Relaxed point defects in K4Sn2SiGe (I-4)

Each is one defect in a periodic cell, named by the atoms that it adds and removes. Nearby atoms may have rearranged, and its site needn't be the most stable one. Unless it was free, the lattice is the bulk crystal's, which may come from another functional.

Sn in place of one K atom (Ge8K31Si8Sn17, charge +2, atomic moments summing to 0.5 μB), loosely relaxed in r2SCAN:
64
Lattice="-11.055 0 0 0 -11.055 0 0 0 18.0185" pbc="T T T"
K -6.554 -1.305 0.044
Sn -4.438 -9.354 0.407
Sn -1.104 -9.652 0.855
Ge -6.217 -6.849 1.012
Ge -4.85 -4.69 0.987
Sn -10.651 -1.152 1.1
K -8.218 -9.518 2.131
K -3.13 -1.499 2.067
K -8.139 -3.891 2.237
K -2.828 -6.999 2.525
Si -4.907 -9.921 3.441
Sn -10.303 -6.684 3.377
Sn -0.724 -4.118 3.488
Si -6.196 -0.945 3.571
K -6.751 -6.898 4.412
K -1.443 -9.841 4.53
K -4.263 -3.927 4.458
K -9.531 -1.141 4.646
Si -6.557 -10.241 5.172
Si -4.455 -0.495 5.168
Sn -9.689 -4.714 5.512
Sn -1.177 -6.16 5.599
K -9.485 -8.388 6.674
K -1.471 -2.509 6.72
K -3.932 -8.383 6.751
K -6.982 -2.47 6.783
Sn -6.755 -6.136 7.93
Sn -4.189 -4.72 7.974
Ge -1.026 -10.319 8.098
Ge -9.866 -0.631 8.122
K -6.94 -9.738 8.899
K -3.946 -1.145 8.937
K -1.177 -6.972 9.146
K -9.81 -4.015 9.087
Ge -10.301 -9.886 9.901
Ge -0.6 -1.034 9.924
Sn -4.762 -6.758 10.043
Sn -6.207 -4.169 10.102
K -8.453 -7.031 11.192
K -2.547 -4.041 11.229
K -2.524 -9.497 11.35
K -8.462 -1.55 11.286
Sn -4.742 -1.374 12.546
Sn -6.114 -9.863 12.558
Si -0.683 -6.616 12.685
Si -10.462 -4.553 12.65
K -9.8 -9.537 13.333
K -1.125 -1.563 13.352
K -4.117 -6.81 13.604
K -7.125 -4.454 13.593
Si -10.045 -6.215 14.358
Si -1.065 -4.931 14.375
Sn -6.831 -0.928 14.552
Sn -4.366 -10.521 15.006
K -1.639 -8.113 15.679
K -3.972 -3.231 15.676
K -7.119 -8.409 15.848
K -9.617 -2.985 15.793
Sn -10.11 -10.344 16.811
Sn -1.488 -0.821 16.826
Ge -6.466 -5.292 17.028
Ge -4.209 -6.518 17.325
K -9.649 -6.813 17.807
K -1.466 -4.387 17.998

Sn in place of one K atom (Ge8K31Si8Sn17, charge -2, atomic moments summing to 0.5 μB), loosely relaxed in r2SCAN:
64
Lattice="-11.055 0 0 0 -11.055 0 0 0 18.0185" pbc="T T T"
K -6.545 -1.146 0.229
Ge -4.896 -4.161 0.917
Sn -0.767 -9.668 0.973
Ge -6.282 -6.355 0.95
Sn -10.307 -1.156 1.105
K -3.371 -7.56 1.865
K -3.058 -1.431 2.228
K -8.027 -9.456 2.252
K -8.2 -3.855 2.312
Sn -10.426 -6.874 3.374
Sn -0.806 -4.297 3.418
Si -5.033 -10.046 3.806
Si -6.283 -1.046 3.825
K -4.353 -4.084 4.312
K -6.823 -6.995 4.445
K -1.61 -9.847 4.527
K -9.627 -1.221 4.648
Sn -1.395 -6.332 5.464
Si -4.56 -0.668 5.468
Si -6.643 -10.456 5.56
Sn -9.865 -4.882 5.555
K -9.543 -8.503 6.679
K -1.583 -2.661 6.674
K -4.072 -8.475 6.788
K -7.114 -2.664 6.804
Sn -4.328 -4.803 7.929
Sn -6.843 -6.306 7.988
Ge -1.097 -10.408 8.064
Ge -9.946 -0.727 8.129
K -4.09 -1.212 8.845
K -7.033 -9.874 8.978
K -1.23 -7.018 9.052
K -9.846 -4.083 9.14
Ge -0.743 -1.159 9.849
Ge -10.417 -10.029 9.952
Sn -4.796 -6.814 10.064
Sn -6.284 -4.268 10.101
K -2.625 -3.999 11.192
K -2.571 -9.496 11.307
K -8.481 -7.043 11.278
K -8.484 -1.548 11.389
Sn -4.836 -1.28 12.297
Sn -6.218 -9.704 12.463
Si -0.636 -6.51 12.603
Si -10.426 -4.421 12.633
K -1.196 -1.479 13.285
K -9.694 -9.461 13.63
K -4.034 -6.721 13.637
K -7.016 -4.367 13.738
Si -10.073 -6.078 14.343
Si -1.093 -4.811 14.272
Sn -4.012 -10.383 14.43
Sn -6.713 -0.708 14.517
K -1.563 -8.039 15.8
K -9.434 -2.833 15.816
K -3.984 -2.75 15.771
K -6.404 -8.565 16.31
Sn -1.024 -0.807 16.75
Sn -9.604 -10.207 17.07
Ge -4.569 -5.925 17.103
Ge -6.745 -4.536 17.215
Sn -3.478 -10.514 17.516
K -9.478 -6.669 17.759
K -1.541 -4.262 17.917

Sn in place of one Ge atom (Ge7K32Si8Sn17, charge -1, atomic moments summing to 0.4 μB), loosely relaxed in r2SCAN:
64
Lattice="-11.055 0 0 0 -11.055 0 0 0 18.0185" pbc="T T T"
K -4.367 -9.651 0.101
K -6.748 -1.383 0.084
Ge -6.291 -6.783 0.826
Sn -0.737 -9.769 0.986
Sn -4.836 -4.328 1.038
Sn -10.346 -1.278 0.989
K -8.121 -9.536 2.184
K -2.914 -1.46 2.237
K -2.943 -7.109 2.329
K -8.188 -3.98 2.279
Sn -10.318 -6.802 3.486
Sn -0.743 -4.24 3.492
Si -4.886 -9.981 3.718
Si -6.157 -0.988 3.699
K -6.721 -6.989 4.326
K -4.275 -3.952 4.528
K -1.496 -9.84 4.594
K -9.538 -1.194 4.559
Si -6.576 -10.369 5.394
Si -4.499 -0.603 5.412
Sn -1.266 -6.251 5.603
Sn -9.753 -4.788 5.583
K -9.488 -8.461 6.692
K -1.509 -2.58 6.732
K -4.014 -8.441 6.785
K -7.052 -2.569 6.778
Sn -6.804 -6.257 7.943
Sn -4.224 -4.769 7.997
Ge -1.097 -10.365 8.117
Ge -9.94 -0.681 8.124
K -7 -9.833 8.874
K -4.047 -1.205 8.887
K -1.227 -7.01 9.143
K -9.829 -4.049 9.139
Ge -10.366 -9.945 9.922
Ge -0.672 -1.085 9.932
Sn -6.28 -4.24 10.049
Sn -4.8 -6.81 10.061
K -8.463 -7.062 11.221
K -2.593 -3.999 11.238
K -2.589 -9.515 11.34
K -8.463 -1.533 11.338
Sn -6.252 -9.769 12.415
Sn -4.791 -1.29 12.429
Si -0.638 -6.566 12.633
Si -10.416 -4.491 12.638
K -9.844 -9.56 13.449
K -1.22 -1.497 13.467
K -4.028 -6.741 13.647
K -7.034 -4.316 13.632
Si -10.017 -6.169 14.327
Si -1.038 -4.892 14.326
Sn -4.24 -10.331 14.526
Sn -6.809 -0.722 14.523
K -7.062 -8.16 15.699
K -4.042 -2.931 15.734
K -1.522 -8.152 15.796
K -9.551 -2.899 15.787
Sn -9.701 -10.312 16.958
Sn -1.399 -0.748 16.974
Ge -4.452 -6.254 17.131
Ge -6.687 -4.9 17.117
K -9.58 -6.802 17.892
K -1.459 -4.281 17.889

Ge in place of one K atom (Ge9K31Si8Sn16, charge +1), loosely relaxed in r2SCAN:
64
Lattice="-11.055 0 0 0 -11.055 0 0 0 18.0185" pbc="T T T"
Ge -6.131 -6.603 0.837
Ge -4.626 -4.523 0.759
Sn -0.766 -9.589 1.023
K -7.282 -2.576 1.023
Sn -10.498 -1.173 1.135
K -7.941 -9.62 2.071
K -3.021 -1.456 2.078
K -3.073 -7.236 2.224
Ge -9.142 -4.665 3.204
Sn -0.795 -4.366 3.395
Sn -10.383 -7.066 3.507
Si -4.8 -9.927 3.738
Si -6.064 -0.928 3.662
K -4.557 -3.978 4.196
K -6.687 -7.007 4.268
K -9.369 -1.356 4.489
K -1.444 -10.009 4.571
Si -6.502 -10.377 5.39
Si -4.421 -0.602 5.379
Sn -1.383 -6.348 5.505
Sn -9.932 -4.909 5.794
K -9.359 -8.665 6.697
K -1.613 -2.463 6.691
K -3.997 -8.497 6.82
K -7.006 -2.524 6.76
Sn -6.798 -6.217 7.834
Sn -4.202 -4.798 7.786
Ge -1.076 -10.32 8.076
Ge -9.957 -0.704 8.066
K -6.949 -9.836 8.941
K -4.043 -1.165 8.898
K -1.137 -7.001 9.156
K -9.789 -3.943 9.26
Ge -10.332 -9.958 9.882
Sn -6.19 -4.19 9.93
Ge -0.695 -1.054 9.883
Sn -4.786 -6.769 9.951
K -8.427 -7 11.202
K -2.586 -3.943 11.184
K -2.586 -9.464 11.298
K -8.435 -1.442 11.361
Sn -6.264 -9.68 12.436
Sn -4.82 -1.206 12.417
Si -0.584 -6.453 12.617
Si -10.347 -4.388 12.637
K -1.243 -1.429 13.389
K -9.85 -9.47 13.457
K -6.968 -4.224 13.542
K -3.993 -6.639 13.613
Si -9.989 -6.059 14.346
Si -1.004 -4.766 14.289
Sn -4.183 -10.228 14.456
Sn -6.755 -0.59 14.615
K -7.054 -8.089 15.665
K -1.47 -8.024 15.786
K -9.453 -2.765 15.763
K -4.065 -2.728 15.767
Ge -6.355 -4.945 16.914
Sn -1.299 -0.53 16.911
Sn -9.727 -10.291 17.035
Ge -4.243 -6.41 17.097
K -1.415 -4.245 17.712
K -9.399 -6.531 17.931
K -4.527 -9.81 18.001

Ge in place of one K atom (Ge9K31Si8Sn16, charge +3), loosely relaxed in r2SCAN:
64
Lattice="-11.055 0 0 0 -11.055 0 0 0 18.0185" pbc="T T T"
K -4.421 -9.808 0.124
K -6.996 -1.571 0.299
Ge -6.238 -6.893 0.857
Sn -0.76 -9.644 1.038
Ge -4.884 -4.551 1.017
Sn -10.479 -1.233 1.056
Ge -7.382 -4.79 1.671
K -8.271 -9.553 2.338
K -2.866 -1.365 2.299
K -2.929 -7.238 2.431
Sn -9.916 -6.032 3.169
Si -6.017 -0.855 3.513
Sn -1.03 -4.312 3.586
Si -4.818 -9.826 3.722
K -9.149 -1.972 4.112
K -4.584 -3.836 4.405
K -6.606 -6.974 4.508
K -1.368 -10.006 4.703
Si -6.574 -10.365 5.289
Si -4.474 -0.54 5.34
Sn -1.582 -6.194 5.709
Sn -9.987 -5.031 5.873
K -9.435 -8.647 6.678
K -1.557 -2.381 6.738
K -3.99 -8.568 6.867
K -7.087 -2.402 6.887
Sn -4.144 -4.85 7.769
Sn -6.796 -6.177 7.888
Ge -9.956 -0.68 8.112
Ge -1.081 -10.316 8.162
K -6.969 -9.803 8.919
K -4.014 -1.169 8.927
K -1.113 -7.017 9.202
K -9.806 -3.951 9.279
Ge -10.329 -9.931 9.931
Sn -4.765 -6.799 9.95
Sn -6.092 -4.188 9.979
Ge -0.66 -1.049 9.961
K -8.452 -7.053 11.194
K -2.539 -3.966 11.185
K -2.589 -9.512 11.316
K -8.462 -1.452 11.345
Sn -6.298 -9.802 12.487
Sn -4.786 -1.258 12.497
Si -0.625 -6.532 12.683
Si -10.432 -4.453 12.699
K -9.918 -9.554 13.378
K -4.025 -6.746 13.439
K -1.218 -1.469 13.391
K -7.053 -4.246 13.495
Si -9.986 -6.147 14.356
Si -1.031 -4.885 14.415
Sn -4.253 -10.27 14.575
Sn -6.767 -0.723 14.669
K -7.198 -8.258 15.578
K -1.548 -8.135 15.712
K -3.936 -2.817 15.657
K -9.604 -2.849 15.757
Sn -9.812 -10.358 16.955
Sn -1.375 -0.612 16.966
Ge -4.577 -6.188 17.124
Ge -6.759 -4.858 17.172
K -9.72 -6.802 17.716
K -1.382 -4.223 17.984

Ge in place of one K atom (Ge9K31Si8Sn16, charge -1), loosely relaxed in r2SCAN:
64
Lattice="-11.055 0 0 0 -11.055 0 0 0 18.0185" pbc="T T T"
K -4.46 -9.496 0.023
K -6.909 -1.413 0.041
Ge -4.798 -4.309 0.839
Sn -0.946 -9.915 0.89
Ge -6.11 -6.525 0.923
Sn -10.414 -1.32 0.888
K -8.801 -8.58 1.232
K -3.057 -1.59 2.142
K -8.229 -4.121 2.167
K -2.863 -7.009 2.31
Ge -6.38 -10.491 2.668
Sn -10.434 -6.661 3.528
Sn -0.834 -4.122 3.536
Si -6.192 -1.509 3.906
Si -4.493 -9.717 3.973
K -6.857 -7.224 4.243
K -9.456 -1.057 4.319
K -4.412 -4.272 4.455
K -1.289 -9.732 4.578
Si -6.465 -10.49 5.24
Si -4.37 -0.695 5.242
Sn -9.786 -4.632 5.544
Sn -1.298 -6.095 5.694
K -1.551 -2.453 6.666
K -9.573 -8.264 6.75
K -3.899 -8.288 6.903
K -7.153 -2.602 6.871
Sn -6.774 -6.184 7.882
Sn -4.251 -4.695 8.022
Ge -9.993 -0.54 8.041
Ge -1.156 -10.237 8.116
K -7.015 -9.761 8.874
K -4.034 -1.154 8.891
K -9.941 -3.943 9.062
K -1.269 -6.872 9.181
Ge -10.388 -9.817 9.863
Ge -0.677 -0.966 9.9
Sn -6.365 -4.184 10.03
Sn -4.856 -6.709 10.104
K -8.5 -6.959 11.156
K -2.651 -9.436 11.338
K -2.677 -3.915 11.254
K -8.509 -1.46 11.297
Sn -4.858 -1.18 12.429
Sn -6.336 -9.676 12.461
Si -10.503 -4.429 12.503
Si -0.707 -6.509 12.553
K -9.904 -9.455 13.272
K -1.224 -1.428 13.435
K -7.074 -4.249 13.563
K -4.062 -6.728 13.677
Si -10.059 -6.089 14.199
Si -1.079 -4.827 14.241
Sn -6.884 -0.652 14.546
Sn -4.323 -10.262 14.564
K -4.063 -2.96 15.665
K -1.426 -7.957 15.841
K -7.386 -7.905 15.781
K -9.574 -3.057 15.782
Sn -10.104 -10.502 16.646
Sn -1.528 -0.945 16.937
Ge -4.367 -6.151 17.111
Ge -6.606 -4.817 17.096
K -1.281 -4.524 17.906

Ge in place of one K atom (Ge9K31Si8Sn16, charge -3), loosely relaxed in r2SCAN:
64
Lattice="-11.055 0 0 0 -11.055 0 0 0 18.0185" pbc="T T T"
K -6.419 -1.048 0.213
Ge -6.298 -6.325 0.945
Ge -4.886 -4.152 0.903
Sn -0.808 -9.712 0.989
Sn -10.266 -1.172 1.09
K -3.461 -7.733 1.729
K -3.068 -1.369 2.166
K -8.138 -9.49 2.301
K -8.201 -3.816 2.305
Sn -10.442 -6.881 3.375
Sn -0.791 -4.289 3.422
Si -5.074 -10.045 3.8
Si -6.298 -1.058 3.835
K -4.323 -4.067 4.283
K -6.828 -6.981 4.431
K -1.628 -9.827 4.512
K -9.65 -1.229 4.648
Sn -1.385 -6.316 5.48
Si -4.57 -0.652 5.467
Si -6.664 -10.46 5.562
Sn -9.856 -4.872 5.563
K -9.557 -8.493 6.69
K -1.583 -2.661 6.678
K -4.074 -8.472 6.784
K -7.114 -2.668 6.812
Sn -4.329 -4.79 7.927
Sn -6.834 -6.324 7.98
Ge -1.102 -10.417 8.054
Ge -9.944 -0.723 8.138
K -4.104 -1.203 8.851
K -7.054 -9.878 8.976
K -1.233 -7.023 9.067
K -9.846 -4.084 9.147
Ge -0.757 -1.173 9.832
Ge -10.433 -10.037 9.96
Sn -4.784 -6.823 10.048
Sn -6.289 -4.274 10.099
K -2.653 -3.995 11.2
K -8.472 -7.042 11.288
K -2.582 -9.5 11.352
K -8.459 -1.523 11.401
Sn -4.81 -1.24 12.274
Sn -6.211 -9.711 12.408
Si -0.637 -6.508 12.604
Si -10.436 -4.414 12.64
K -1.19 -1.463 13.274
K -9.649 -9.452 13.649
K -4.055 -6.754 13.63
K -7.018 -4.336 13.743
Si -1.117 -4.806 14.264
Si -10.094 -6.065 14.359
Sn -3.963 -10.395 14.53
Sn -6.663 -0.687 14.519
K -1.571 -8.12 15.819
K -9.455 -2.775 15.826
K -3.959 -2.716 15.775
K -6.309 -8.667 16.414
Sn -1.086 -0.809 16.748
Sn -9.611 -10.212 17.07
Ge -4.597 -5.9 17.073
Ge -6.761 -4.502 17.219
Ge -3.322 -10.557 17.488
K -9.475 -6.7 17.755
K -1.526 -4.276 17.924

Ge in place of one K atom (Ge9K31Si8Sn16, charge +2, atomic moments summing to 0.4 μB), loosely relaxed in r2SCAN:
64
Lattice="-11.055 0 0 0 -11.055 0 0 0 18.0185" pbc="T T T"
K -4.42 -9.779 0.14
K -7.001 -1.555 0.285
Ge -6.233 -6.872 0.873
Sn -0.817 -9.649 0.97
Ge -4.864 -4.546 1.002
Sn -10.497 -1.208 1.021
Ge -7.356 -4.753 1.668
K -8.304 -9.565 2.348
K -2.859 -1.373 2.31
K -2.887 -7.199 2.459
Sn -10.124 -6.382 3.323
Si -5.999 -0.837 3.505
Sn -0.942 -4.287 3.584
Si -4.809 -9.805 3.724
K -9.067 -2.083 3.956
K -6.701 -6.945 4.517
K -4.499 -3.854 4.455
K -1.31 -10.026 4.666
Si -6.575 -10.356 5.279
Si -4.466 -0.517 5.342
Sn -1.349 -6.337 5.605
Sn -9.938 -4.911 5.835
K -9.468 -8.588 6.673
K -1.507 -2.444 6.74
K -3.971 -8.489 6.828
K -7.114 -2.403 6.863
Sn -6.827 -6.178 7.934
Sn -4.203 -4.807 7.858
Ge -9.947 -0.658 8.133
Ge -1.088 -10.328 8.168
K -6.976 -9.789 8.883
K -4.015 -1.184 8.912
K -1.134 -6.996 9.156
K -9.82 -3.963 9.274
Ge -10.344 -9.915 9.943
Sn -4.781 -6.788 9.989
Sn -6.179 -4.186 10.022
Ge -0.651 -1.053 9.972
K -8.457 -7.046 11.199
K -2.56 -3.967 11.192
K -2.589 -9.503 11.301
K -8.445 -1.459 11.333
Sn -6.295 -9.794 12.487
Sn -4.776 -1.252 12.507
Si -0.62 -6.528 12.686
Si -10.434 -4.446 12.719
K -9.911 -9.549 13.363
K -1.211 -1.475 13.381
K -4.02 -6.741 13.458
K -7.056 -4.246 13.507
Si -9.993 -6.144 14.375
Si -1.041 -4.887 14.422
Sn -4.257 -10.255 14.579
Sn -6.767 -0.728 14.665
K -7.211 -8.247 15.59
K -1.548 -8.123 15.707
K -3.946 -2.822 15.66
K -9.61 -2.85 15.763
Sn -9.849 -10.333 16.919
Sn -1.402 -0.631 16.92
Ge -4.564 -6.207 17.125
Ge -6.737 -4.855 17.168
K -9.73 -6.766 17.805
K -1.399 -4.227 18.004

Ge in place of one K atom (Ge9K31Si8Sn16, charge -2, atomic moments summing to 0.5 μB), loosely relaxed in r2SCAN:
64
Lattice="-11.055 0 0 0 -11.055 0 0 0 18.0185" pbc="T T T"
K -6.435 -1.069 0.203
Sn -0.83 -9.693 0.909
Ge -4.884 -4.151 0.903
Ge -6.297 -6.319 0.95
Sn -10.329 -1.158 1.11
K -3.447 -7.684 1.768
K -3.078 -1.375 2.152
K -8.116 -9.481 2.297
K -8.204 -3.816 2.299
Sn -10.432 -6.839 3.368
Sn -0.804 -4.261 3.444
Si -5.055 -10.045 3.789
Si -6.292 -1.054 3.821
K -4.332 -4.072 4.281
K -6.817 -6.978 4.434
K -1.609 -9.826 4.495
K -9.64 -1.237 4.664
Si -6.656 -10.455 5.547
Sn -1.389 -6.314 5.476
Si -4.565 -0.66 5.455
Sn -9.855 -4.876 5.56
K -9.559 -8.488 6.68
K -1.593 -2.653 6.68
K -4.07 -8.475 6.784
K -7.109 -2.666 6.802
Sn -4.331 -4.803 7.922
Sn -6.85 -6.304 7.99
Ge -1.1 -10.404 8.067
Ge -9.947 -0.722 8.135
K -4.101 -1.203 8.866
K -7.043 -9.862 8.975
K -1.232 -7.021 9.062
K -9.848 -4.077 9.144
Ge -0.745 -1.159 9.848
Ge -10.424 -10.027 9.96
Sn -4.792 -6.816 10.055
Sn -6.285 -4.274 10.101
K -2.636 -4.001 11.195
K -2.565 -9.494 11.339
K -8.48 -7.045 11.285
K -8.462 -1.536 11.391
Sn -4.787 -1.274 12.34
Sn -6.193 -9.714 12.466
Si -0.637 -6.51 12.605
Si -10.432 -4.42 12.638
K -1.157 -1.474 13.281
K -9.661 -9.443 13.649
K -4.05 -6.728 13.635
K -7.019 -4.365 13.749
Si -1.106 -4.811 14.271
Si -10.084 -6.072 14.353
Sn -4.01 -10.414 14.52
Sn -6.694 -0.705 14.531
K -1.584 -8.072 15.81
K -9.453 -2.814 15.836
K -3.959 -2.752 15.773
K -6.327 -8.642 16.409
Sn -1.075 -0.826 16.747
Sn -9.606 -10.232 17.065
Ge -4.591 -5.906 17.081
Ge -6.754 -4.505 17.215
Ge -3.366 -10.577 17.455
K -9.465 -6.701 17.739
K -1.527 -4.311 17.943

Si in place of one K atom (Ge8K31Si9Sn16, charge +1), loosely relaxed in r2SCAN:
64
Lattice="-11.055 0 0 0 -11.055 0 0 0 18.0185" pbc="T T T"
K -6.839 -1.385 0.041
Sn -0.966 -9.901 0.865
Ge -4.817 -4.282 0.888
Sn -10.324 -1.224 0.919
K -8.908 -8.322 1.048
Ge -6.083 -6.525 0.993
K -8.392 -4.177 1.992
K -2.853 -1.709 2.022
K -2.812 -6.977 2.199
Si -6.868 -10.222 3.008
Sn -10.481 -6.687 3.519
Sn -0.824 -4.109 3.53
Si -4.628 -10.103 3.75
Si -5.953 -1.193 3.781
K -6.954 -7.015 4.286
K -4.38 -4.236 4.393
K -9.548 -1.148 4.387
K -1.262 -9.723 4.502
Si -6.49 -10.401 5.376
Si -4.456 -0.614 5.523
Sn -9.804 -4.683 5.553
Sn -1.334 -6.081 5.669
K -1.531 -2.503 6.741
K -9.606 -8.268 6.768
K -3.879 -8.26 6.881
K -7.204 -2.654 6.876
Sn -6.76 -6.212 7.845
Ge -1.173 -10.265 8.045
Sn -4.266 -4.668 7.966
Ge -9.981 -0.544 7.985
K -7.029 -9.733 8.98
K -9.946 -3.954 9.113
K -4.036 -1.192 9.078
K -1.244 -6.878 9.2
Ge -10.409 -9.822 9.804
Ge -0.66 -0.98 9.846
Sn -6.363 -4.196 9.992
Sn -4.829 -6.697 10.059
K -8.497 -6.946 11.169
K -2.631 -9.43 11.347
K -2.675 -3.956 11.272
K -8.509 -1.467 11.31
Sn -6.3 -9.685 12.474
Si -10.495 -4.428 12.505
Sn -4.859 -1.221 12.497
Si -0.688 -6.516 12.562
K -9.901 -9.451 13.241
K -1.218 -1.444 13.387
K -7.056 -4.248 13.551
K -4.047 -6.726 13.687
Si -10.041 -6.081 14.209
Si -1.067 -4.827 14.242
Sn -4.298 -10.275 14.585
Sn -6.89 -0.63 14.576
K -7.349 -7.9 15.7
K -9.549 -3.032 15.735
K -4.036 -2.958 15.675
K -1.414 -7.963 15.794
Sn -10.069 -10.468 16.639
Sn -1.433 -0.937 16.905
Ge -6.606 -4.843 17.134
Ge -4.354 -6.123 17.164
K -1.218 -4.542 17.804
K -4.454 -9.494 18.016

Si in place of one K atom (Ge8K31Si9Sn16, charge +3), loosely relaxed in r2SCAN:
64
Lattice="-11.055 0 0 0 -11.055 0 0 0 18.0185" pbc="T T T"
K -6.663 -1.418 0.009
K -4.61 -9.4 0.098
K -9.194 -7.529 0.385
Ge -4.814 -4.229 0.827
Sn -1.064 -9.805 0.873
Ge -6.075 -6.459 1.031
Sn -9.979 -0.517 1.374
K -2.947 -1.674 2.103
K -2.86 -6.874 2.18
K -8.285 -4.008 2.192
Si -7.338 -10.385 2.882
Sn -10.48 -6.728 3.44
Si -5.004 -10.167 3.491
Sn -0.761 -4.087 3.458
Si -6.251 -1.29 3.677
K -7.019 -7.128 4.212
K -4.44 -4.254 4.387
K -1.396 -9.738 4.461
K -9.708 -1.266 4.805
Si -6.753 -10.435 5.226
Si -4.7 -0.602 5.327
Sn -1.396 -6.132 5.536
Sn -9.842 -4.817 5.584
K -9.59 -8.369 6.731
K -3.945 -8.337 6.806
K -1.553 -2.602 6.797
K -7.185 -2.762 6.921
Sn -6.744 -6.255 7.852
Sn -4.233 -4.73 7.946
Ge -1.068 -10.373 8.037
Ge -9.888 -0.673 8.137
K -7.016 -9.768 8.982
K -1.197 -6.966 9.124
K -4.036 -1.217 9.085
K -9.882 -4.052 9.179
Ge -10.375 -9.906 9.878
Ge -0.651 -1.059 9.9
Sn -4.75 -6.795 10.004
Sn -6.279 -4.283 10.031
K -8.435 -6.99 11.19
K -2.569 -3.997 11.219
K -2.51 -9.476 11.348
K -8.438 -1.539 11.351
Sn -6.09 -9.732 12.506
Si -0.599 -6.513 12.585
Si -10.353 -4.463 12.641
Sn -4.751 -1.276 12.577
K -9.82 -9.47 13.278
K -1.099 -1.521 13.361
K -3.971 -6.687 13.554
K -6.999 -4.278 13.575
Si -10.002 -6.175 14.315
Si -1.001 -4.852 14.293
Sn -6.776 -0.633 14.637
Sn -4.133 -10.352 14.735
K -7.122 -7.929 15.595
K -4.009 -3.052 15.614
K -1.528 -7.905 15.757
K -9.466 -3.138 15.816
Sn -10.055 -10.627 16.658
Sn -1.684 -0.659 16.816
Ge -4.443 -6.108 17.109
Ge -6.681 -4.806 17.177
K -1.365 -4.44 17.782

Si in place of one K atom (Ge8K31Si9Sn16, charge -1), loosely relaxed in r2SCAN:
64
Lattice="-11.055 0 0 0 -11.055 0 0 0 18.0185" pbc="T T T"
Si -9.253 -9.933 0.12
K -9.475 -6.65 0.071
K -4.491 -9.558 0.281
K -6.674 -1.393 0.307
Sn -10.229 -1.385 0.736
Ge -4.744 -4.324 0.899
Ge -6.072 -6.523 0.994
Sn -0.539 -9.93 1.425
K -2.923 -7.057 2.402
K -2.959 -1.591 2.405
K -7.94 -4.109 2.519
K -7.586 -8.803 2.889
Sn -0.756 -4.165 3.471
Sn -10.368 -6.731 3.55
Si -4.736 -10.129 3.824
Si -6.117 -1.064 3.802
K -9.528 -1.04 4.376
K -4.542 -4.271 4.517
K -1.516 -9.737 4.899
Si -6.388 -10.478 5.549
Si -4.38 -0.792 5.461
Sn -1.325 -6.109 5.626
Sn -9.81 -4.692 5.605
K -4.234 -8.144 6.642
K -9.304 -8.3 6.668
K -1.525 -2.497 6.711
K -7.108 -2.504 6.859
Sn -6.763 -6.058 7.979
Sn -4.195 -4.646 8.094
Ge -9.941 -0.576 8.091
Ge -1.102 -10.275 8.202
K -6.914 -9.756 9.017
K -4.002 -1.093 8.955
K -1.259 -6.934 9.12
K -9.854 -3.926 9.163
Ge -10.273 -9.794 9.844
Ge -0.57 -0.941 10.032
Sn -6.272 -4.065 10.101
Sn -4.813 -6.646 10.184
K -8.394 -6.931 11.178
K -2.556 -3.895 11.325
K -2.551 -9.432 11.405
K -8.464 -1.456 11.502
Sn -6.198 -9.692 12.619
Sn -4.723 -1.193 12.577
Si -0.625 -6.529 12.664
Si -10.35 -4.494 12.706
K -9.772 -9.428 13.107
K -6.866 -4.347 13.575
K -1.152 -1.498 13.617
K -3.944 -6.74 13.746
Si -9.979 -6.235 14.344
Si -0.961 -4.888 14.402
Sn -4.114 -10.28 14.689
Sn -6.722 -0.629 14.74
K -9.244 -3.299 15.759
K -4.058 -2.88 15.786
K -7.114 -8.177 15.887
K -1.384 -8.123 15.946
Sn -10.187 -0.057 16.01
Ge -6.526 -4.845 17.14
Ge -4.308 -6.19 17.19
Sn -1.725 -0.573 17.264
K -1.468 -4.219 17.889

Si in place of one K atom (Ge8K31Si9Sn16, charge -3), loosely relaxed in r2SCAN:
64
Lattice="-11.055 0 0 0 -11.055 0 0 0 18.0185" pbc="T T T"
K -4.406 -9.785 0.191
Ge -6.028 -6.725 0.773
Ge -4.614 -4.587 0.756
Sn -0.72 -9.606 0.958
Sn -10.419 -1.175 1.093
K -7.454 -3.117 1.529
K -8.032 -9.609 2.16
Si -10.325 -4.907 2.21
K -2.579 -6.892 2.32
K -2.846 -1.395 2.306
Si -5.998 -0.887 3.661
Si -4.746 -9.863 3.78
Sn -10.233 -7.056 3.822
Sn -0.777 -3.768 4.052
K -6.573 -6.989 4.257
K -4.375 -4.026 4.319
Sn -8.979 -4.453 4.472
K -9.474 -1.004 4.555
K -1.432 -9.722 4.663
Si -6.479 -10.335 5.389
Si -4.403 -0.525 5.429
Sn -1.442 -6.191 5.715
K -6.903 -2.503 6.624
K -9.524 -8.392 6.822
K -4.005 -8.387 6.811
K -1.827 -2.342 6.83
Sn -6.81 -6.245 7.918
Sn -4.245 -4.814 7.89
K -9.917 -4.217 7.948
Ge -10.013 -0.66 8.118
Ge -1.151 -10.321 8.209
K -7.032 -9.805 8.861
K -4.167 -1.172 8.98
K -1.307 -7.003 9.222
Ge -0.704 -1.136 9.933
Ge -10.393 -9.982 9.99
Sn -6.361 -4.173 9.966
Sn -4.838 -6.694 10.099
K -8.517 -6.917 11.132
K -2.495 -3.968 11.137
K -8.562 -1.686 11.226
K -2.588 -9.495 11.371
Sn -6.25 -9.806 12.362
Sn -4.745 -1.299 12.486
Si -10.406 -4.459 12.623
Si -0.623 -6.523 12.675
K -9.784 -9.528 13.393
K -7.016 -4.259 13.542
K -1.15 -1.504 13.48
K -4.005 -6.625 13.645
Si -9.96 -6.125 14.32
Si -0.973 -4.846 14.37
Sn -4.233 -10.261 14.508
Sn -6.783 -0.692 14.55
K -6.986 -8.17 15.666
K -1.466 -8.075 15.788
K -4.075 -2.756 15.868
K -9.355 -2.932 16.018
Sn -9.755 -10.328 16.935
Ge -6.333 -5.009 16.903
Sn -1.31 -0.643 16.956
Ge -4.156 -6.417 17.06
K -1.369 -4.218 17.798
K -9.363 -6.764 17.858
